Relaxed surfaces of La2NI2 (R-3m)

Miller indices refer to the conventional cell with roughly a = 4.0 Å, c = 34.2 Å. A slab's termination, or an adsorbate's site, needn't be the most stable one. Unless it was free, the lattice is the bulk crystal's, which may come from another functional.

A (0001) slab (2 I, 2 La and 1 N atoms), relaxed in RPBE:
5
Lattice="3.9434 0 0 -1.9717 3.4151 0 0 0 22.9689" pbc="T T F"
I 0 0 7.744
La 1.972 1.138 10.074
N 0 2.277 11.484
La 0 0 12.895
I 1.972 1.138 15.225

A (0001) slab with H added as an adsorbate (1 H, 6 I, 6 La and 3 N atoms), relaxed in RPBE with the first 9 atoms held:
16
Lattice="0 6.8302 0 -5.9151 3.4151 0 0 0 22.9689" pbc="T T F"
I 0 0 6.494
I -1.972 3.415 6.494
I -3.943 6.83 6.494
La -1.972 1.138 8.824
La -3.943 4.553 8.824
La 0 4.553 8.824
N -3.943 2.277 10.234
N 0 2.277 10.234
N -1.972 5.692 10.234
La -0.001 0.003 11.59
La -1.972 3.392 11.581
La -3.942 6.833 11.59
I -1.972 1.142 14.014
H -1.972 4.461 14.077
I -3.927 4.578 14.157
I -0.016 4.578 14.157

A (0001) slab with H added as an adsorbate (1 H, 6 I, 6 La and 3 N atoms), relaxed in RPBE with the first 9 atoms held:
16
Lattice="0 6.8302 0 -5.9151 3.4151 0 0 0 22.9689" pbc="T T F"
I 0 0 6.494
I -1.972 3.415 6.494
I -3.943 6.83 6.494
La -1.972 1.138 8.824
La -3.943 4.553 8.824
La 0 4.553 8.824
N -3.943 2.277 10.234
N 0 2.277 10.234
N -1.972 5.692 10.234
La -1.976 3.414 11.642
La -3.939 6.829 11.642
La 0 0.006 11.702
H 0 0.121 13.855
I 0 4.476 14.005
I -3.862 4.597 14.014
I -2.054 8.012 14.014

A (0001) slab with H added as an adsorbate (1 H, 6 I, 6 La and 3 N atoms), relaxed in RPBE with the first 9 atoms held:
16
Lattice="0 6.8302 0 -5.9151 3.4151 0 0 0 22.9689" pbc="T T F"
I 0 0 6.494
I -1.972 3.415 6.494
I -3.943 6.83 6.494
La -1.972 1.138 8.824
La -3.943 4.553 8.824
La 0 4.553 8.824
N -3.943 2.277 10.234
N 0 2.277 10.234
N -1.972 5.692 10.234
La -5.835 3.369 11.783
La -2.051 3.369 11.783
La -3.943 6.922 11.783
H -3.943 2.277 12.493
I -1.904 1.099 14.111
I -0.067 4.514 14.111
I -3.943 4.631 14.111

A (0001) slab with OH added as an adsorbate (1 H, 6 I, 6 La, 3 N and 1 O atoms), relaxed in RPBE with the first 9 atoms held:
17
Lattice="0 6.8302 0 -5.9151 3.4151 0 0 0 22.9689" pbc="T T F"
I 0 0 6.494
I -1.972 3.415 6.494
I -3.943 6.83 6.494
La -1.972 1.138 8.824
La -3.943 4.553 8.824
La 0 4.553 8.824
N -3.943 2.277 10.234
N 0 2.277 10.234
N -1.972 5.692 10.234
La -1.971 3.415 11.548
La -3.943 6.831 11.548
La 0 0.001 12.306
I -2.544 1.469 13.943
I -3.369 4.884 13.942
I -5.914 7.306 13.942
O -5.912 3.413 14.435
H -0.001 0.007 15.401

A (0001) slab with OH added as an adsorbate (1 H, 6 I, 6 La, 3 N and 1 O atoms), relaxed in RPBE with the first 9 atoms held:
17
Lattice="0 6.8302 0 -5.9151 3.4151 0 0 0 22.9689" pbc="T T F"
I 0 0 6.494
I -1.972 3.415 6.494
I -3.943 6.83 6.494
La -1.972 1.138 8.824
La -3.943 4.553 8.824
La 0 4.553 8.824
N -3.943 2.277 10.234
N 0 2.277 10.234
N -1.972 5.692 10.234
La -0.004 0.015 11.691
La -1.987 3.411 11.691
La -3.925 6.82 11.69
I -0.053 4.584 13.898
I -1.99 1.152 14.008
I -3.964 4.563 14.008
O -0.783 5.005 16.1
H -0.082 4.601 16.647

A (0001) slab with OH added as an adsorbate (1 H, 6 I, 6 La, 3 N and 1 O atoms), relaxed in RPBE with the first 9 atoms held:
17
Lattice="0 6.8302 0 -5.9151 3.4151 0 0 0 22.9689" pbc="T T F"
I 0 0 6.494
I -1.972 3.415 6.494
I -3.943 6.83 6.494
La -1.972 1.138 8.824
La -3.943 4.553 8.824
La 0 4.553 8.824
N -3.943 2.277 10.234
N 0 2.277 10.234
N -1.972 5.692 10.234
La -5.875 3.392 11.816
La -2.012 3.392 11.816
La -3.943 6.877 11.815
O -3.943 2.276 12.677
H -3.943 2.276 13.657
I -1.729 0.998 14.261
I -0.243 4.413 14.261
I -3.943 4.834 14.26

A (0001) slab (6 I, 6 La and 3 N atoms), relaxed in RPBE with the first 9 atoms held:
15
Lattice="0 6.8302 0 -5.9151 3.4151 0 0 0 22.9689" pbc="T T F"
I 0 0 6.494
I -1.972 3.415 6.494
I -3.943 6.83 6.494
La -1.972 1.138 8.824
La -3.943 4.553 8.824
La 0 4.553 8.824
N -3.943 2.277 10.234
N 0 2.277 10.234
N -1.972 5.692 10.234
La -3.943 6.831 11.65
La 0 0 11.65
La -1.971 3.415 11.65
I -1.971 1.138 13.981
I -3.943 4.553 13.98
I -5.914 7.969 13.982

A (0001) slab with C added as an adsorbate (1 C, 6 I, 6 La and 3 N atoms), relaxed in RPBE with the first 9 atoms held:
16
Lattice="0 6.8302 0 -5.9151 3.4151 0 0 0 22.9689" pbc="T T F"
I 0 0 6.494
I -1.972 3.415 6.494
I -3.943 6.83 6.494
La -1.972 1.138 8.824
La -3.943 4.553 8.824
La 0 4.553 8.824
N -3.943 2.277 10.234
N 0 2.277 10.234
N -1.972 5.692 10.234
La -1.973 3.413 11.591
La -3.942 6.832 11.591
La -5.913 3.414 11.715
I -2.064 1.192 14.069
I -0.004 4.44 14.074
I -3.847 4.613 14.074
C -5.904 3.409 14.276

A (0001) slab with C added as an adsorbate (1 C, 6 I, 6 La and 3 N atoms), relaxed in RPBE with the first 9 atoms held:
16
Lattice="0 6.8302 0 -5.9151 3.4151 0 0 0 22.9689" pbc="T T F"
I 0 0 6.494
I -1.972 3.415 6.494
I -3.943 6.83 6.494
La -1.972 1.138 8.824
La -3.943 4.553 8.824
La 0 4.553 8.824
N -3.943 2.277 10.234
N 0 2.277 10.234
N -1.972 5.692 10.234
La -5.851 3.378 11.647
La -2.036 3.378 11.647
La -3.943 6.905 11.647
C -3.943 2.277 13.776
I -1.863 1.076 14.107
I -0.108 4.491 14.107
I -3.943 4.678 14.107

A (0001) slab (2 I, 2 La and 1 N atoms, net moment 0.1 μB), relaxed in r2SCAN+rVV10:
5
Lattice="3.9884 0 0 -1.9942 3.454 0 0 0 22.9278" pbc="T T F"
I 0 0 7.82
La 1.994 1.151 10.092
N 0 2.303 11.464
La 0 0 12.835
I 1.994 1.151 15.108

A (0001) slab with La2N beyond the crystal's formula (4 I, 6 La and 3 N atoms, net moment 0.5 μB), relaxed in r2SCAN+rVV10:
13
Lattice="3.9884 0 0 -1.9942 3.454 0 0 0 39.8866" pbc="T T F"
La 0 0 7.95
N 1.994 1.151 9.109
La 0 2.303 10.58
I 0 0 12.847
I 1.994 1.151 16.304
La 0 2.303 18.572
N 0 0 19.943
La 1.994 1.151 21.314
I 0 2.303 23.583
I 0 0 27.04
La 1.994 1.151 29.307
N 0 2.303 30.777
La 0 0 31.937
